Relaxed point defects in MgAgAsS3 (P213)

Each is one defect in a periodic cell, named by the atoms that it adds and removes. Nearby atoms may have rearranged, and its site needn't be the most stable one. Unless it was free, the lattice is the bulk crystal's, which may come from another functional.

P in place of one S atom (Ag8As8Mg8PS23, charge -1), relaxed in r2SCAN:
48
Lattice="8.1118 8.1118 0 8.1118 0 -8.1118 0 8.1118 -8.1118" pbc="T T T"
As 14.052 14.325 -14.341
As 10.314 10.267 -14.074
S 13.391 12.194 -13.958
P 8.147 9.797 -13.577
Mg 8.916 7.357 -12.992
S 6.307 6.782 -12.168
S 10.23 13.413 -12.086
Ag 8.355 11.667 -12.015
Mg 12.878 12.91 -11.415
S 12.164 10.359 -10.987
As 6.291 9.981 -10.356
S 9.377 8.052 -10.322
As 14.291 9.953 -10.3
As 9.973 5.888 -9.966
S 6.844 3.971 -9.872
S 6.899 12.119 -9.916
As 9.889 14.029 -9.934
S 3.969 6.273 -9.428
S 12.143 6.321 -9.437
Mg 3.312 8.899 -8.875
Mg 11.365 8.882 -8.924
Ag 7.78 7.792 -8.419
S 10.045 2.831 -8.154
S 5.86 9.366 -8.179
S 13.808 9.371 -8.174
Ag 16 8.05 -8.142
S 9.931 10.901 -8.076
Ag 11.962 4.376 -7.886
Ag 3.722 4.408 -7.793
Mg 7.321 11.392 -7.359
Mg 7.374 3.27 -7.345
S 8.097 5.837 -6.896
S 8.072 13.932 -6.875
S 2.86 8.066 -6.363
As 5.948 6.252 -6.267
S 10.868 8.128 -6.272
As 10.316 10.308 -5.919
S 5.245 4.146 -5.837
S 8.161 9.919 -5.317
Mg 8.862 7.325 -4.818
Ag 4.404 0.265 -4.4
Ag 4.4 8.427 -4.442
S 6.357 6.876 -4.113
S 2.207 5.294 -4.012
Ag 0.271 3.73 -3.723
Mg 4.851 4.814 -3.305
S 4.139 2.231 -2.875
S 9.353 8.101 -2.135

P in place of one S atom (Ag8As8Mg8PS23, charge +1), loosely relaxed in r2SCAN:
48
Lattice="8.1118 8.1118 0 8.1118 0 -8.1118 0 8.1118 -8.1118" pbc="T T T"
As 14.045 14.324 -14.431
S 13.332 12.2 -13.992
As 10.322 10.128 -13.933
P 8.089 9.704 -13.293
Mg 8.851 7.101 -12.935
S 6.257 6.789 -12.254
Ag 8.191 11.9 -12.226
S 10.227 13.438 -12.22
Mg 12.722 13.043 -11.582
S 12.337 10.291 -10.826
S 9.278 7.959 -10.43
As 6.232 10.014 -10.373
As 14.424 10.088 -10.125
As 9.869 14.055 -10.053
S 6.915 12.132 -9.968
As 9.862 5.802 -9.917
S 6.798 4.08 -9.723
S 3.937 6.271 -9.477
S 12.055 6.275 -9.549
Mg 11.058 8.825 -8.976
Mg 3.332 8.88 -8.98
Ag 7.642 7.882 -8.573
S 5.755 9.431 -8.2
S 9.898 10.962 -8.196
Ag 8.208 16.031 -8.248
S 10.017 2.734 -7.953
Ag 11.88 4.386 -7.91
Ag 3.729 4.448 -7.786
Mg 7.26 11.431 -7.416
Mg 7.647 3.64 -7.273
S 6.828 1.353 -6.88
S 8.108 6.074 -6.923
S 8.072 13.85 -6.909
S 10.995 8.271 -6.441
As 5.945 6.434 -6.214
S 2.799 7.945 -6.212
As 10.334 10.409 -6.043
S 5.307 4.291 -5.869
S 8.178 9.889 -5.41
Mg 8.945 7.419 -4.882
Ag 4.551 0.468 -4.574
Ag 4.354 8.323 -4.267
S 6.438 6.908 -4.054
S 1.823 4.97 -3.899
Ag 8.055 11.408 -3.54
Mg 4.921 4.789 -3.317
S 4.093 2.3 -2.927
S 9.425 8.152 -2.29

P in place of one S atom (Ag8As8Mg8PS23, charge +3), loosely relaxed in r2SCAN:
48
Lattice="8.1118 8.1118 0 8.1118 0 -8.1118 0 8.1118 -8.1118" pbc="T T T"
As 13.96 14.467 -14.419
S 10.067 8.226 -14.147
S 13.404 12.138 -13.968
P 9.915 10.296 -13.761
As 12.264 10.212 -13.257
Mg 8.659 6.909 -12.615
S 6.192 7.062 -12.299
S 10.337 13.619 -12.091
Ag 8.741 11.583 -12.045
Mg 12.814 13.309 -11.281
S 12.019 10.663 -11.039
As 14.24 10.066 -10.501
As 6.161 9.837 -10.351
S 9.393 7.935 -10.292
S 7.101 11.897 -10.173
S 6.81 4.09 -10.095
As 10.048 5.765 -9.932
As 9.82 14.086 -9.922
S 12.191 6.195 -9.355
S 3.826 6.45 -9.211
Mg 3.098 8.971 -8.984
Mg 11.33 8.698 -8.746
Ag 7.75 7.885 -8.432
Ag 15.58 7.762 -8.295
S 13.83 9.517 -8.348
S 5.764 9.399 -8.167
S 9.993 10.884 -8.184
Ag 11.824 4.34 -7.777
Ag 3.767 4.382 -7.782
S 9.822 2.842 -7.639
Mg 7.276 3.66 -7.615
Mg 7.414 11.291 -7.544
S 8.02 5.993 -6.832
S 7.93 13.866 -6.835
S 10.88 8.117 -6.324
As 5.863 6.252 -6.212
As 10.333 10.314 -6.007
S 5.428 4.033 -5.895
S 8.165 9.912 -5.422
Mg 8.83 7.46 -4.79
Ag 3.805 7.588 -4.52
Ag 4.193 0.485 -4.379
S 2.32 5.199 -4.006
S 6.157 6.869 -4.033
Ag 0.31 3.693 -3.852
Mg 5.018 4.707 -3.26
S 4.001 2.326 -2.745
S 9.142 8.138 -2.104

P in place of one S atom (Ag8As8Mg8PS23, atomic moments summing to 0.6 μB), relaxed in r2SCAN:
48
Lattice="8.1118 8.1118 0 8.1118 0 -8.1118 0 8.1118 -8.1118" pbc="T T T"
As 14.058 14.326 -14.392
As 10.334 10.163 -13.987
S 13.363 12.192 -13.967
P 8.156 9.7 -13.222
Mg 8.893 7.127 -12.95
S 6.312 6.766 -12.221
Ag 8.254 11.894 -12.156
S 10.266 13.441 -12.209
Mg 12.864 12.914 -11.465
S 12.168 10.235 -10.857
S 9.254 7.951 -10.371
As 6.23 10.037 -10.363
As 14.296 9.879 -10.21
As 9.905 14.052 -10.056
S 6.871 12.167 -9.964
As 9.897 5.817 -9.907
S 6.714 3.924 -9.79
S 3.966 6.295 -9.48
S 12.071 6.297 -9.443
Mg 11.077 8.867 -8.984
Mg 3.313 8.873 -8.949
Ag 7.637 7.886 -8.501
S 5.752 9.453 -8.194
S 9.902 10.985 -8.178
S 9.963 2.774 -7.995
Ag 11.867 4.378 -7.844
Ag 3.752 4.45 -7.807
Mg 7.551 3.629 -7.413
Mg 7.285 11.448 -7.397
S 8.095 6.028 -6.901
S 8.077 13.89 -6.925
S 6.853 1.367 -6.765
S 2.786 7.983 -6.352
S 11.005 8.267 -6.428
As 5.923 6.402 -6.219
As 10.314 10.399 -6.028
S 5.291 4.267 -5.86
S 8.177 9.868 -5.443
Mg 8.948 7.422 -4.884
Ag 4.589 0.44 -4.569
Ag 4.289 8.335 -4.366
S 6.369 6.922 -4.067
S 2.046 5.093 -3.918
Ag 8.222 11.524 -3.602
Mg 4.809 4.825 -3.313
S 4.087 2.273 -2.916
S 9.418 8.138 -2.299
Ag 8.068 8.021 -0.228

P in place of one S atom (Ag8As8Mg8PS23, charge +2, atomic moments summing to 0.6 μB), loosely relaxed in r2SCAN:
48
Lattice="8.1118 8.1118 0 8.1118 0 -8.1118 0 8.1118 -8.1118" pbc="T T T"
As 14.32 14.637 -14.622
S 9.756 8.252 -14.313
P 9.821 10.286 -13.799
S 13.22 12.001 -13.762
As 12.153 10.102 -13.202
Mg 8.691 6.917 -12.561
S 6.212 7.059 -12.412
Ag 8.619 11.556 -12.087
S 10.24 13.607 -12.049
Mg 12.794 13.284 -11.452
S 11.971 10.615 -10.958
As 14.226 10.105 -10.533
S 9.367 7.903 -10.293
As 6.158 9.841 -10.337
S 6.864 4.112 -10.213
S 7.082 11.892 -10.112
As 10.101 5.754 -9.958
As 9.793 14.105 -9.873
S 12.196 6.271 -9.328
S 3.849 6.365 -9.266
Mg 3.165 8.984 -8.985
Mg 11.34 8.737 -8.781
Ag 7.699 7.876 -8.46
S 13.847 9.656 -8.368
S 5.699 9.357 -8.153
S 9.975 10.828 -8.167
Ag 15.867 8.161 -8.025
Ag 3.786 4.316 -7.781
Mg 7.282 3.652 -7.704
S 9.89 2.965 -7.632
Ag 11.709 4.757 -7.424
Mg 7.284 11.205 -7.395
S 8.002 5.962 -6.919
S 8.093 13.445 -6.551
S 10.9 8.074 -6.349
As 5.879 6.205 -6.175
As 10.285 10.25 -6.002
S 5.472 3.993 -5.875
S 8.121 9.795 -5.408
Mg 8.789 7.372 -4.811
Ag 3.786 7.44 -4.7
Ag 4.266 0.507 -4.444
Ag 8.305 12 -4.146
S 2.473 5.251 -4.022
S 6.301 6.819 -4.028
Mg 5.052 4.726 -3.23
S 4.02 2.324 -2.778
S 9.196 8.175 -2.037
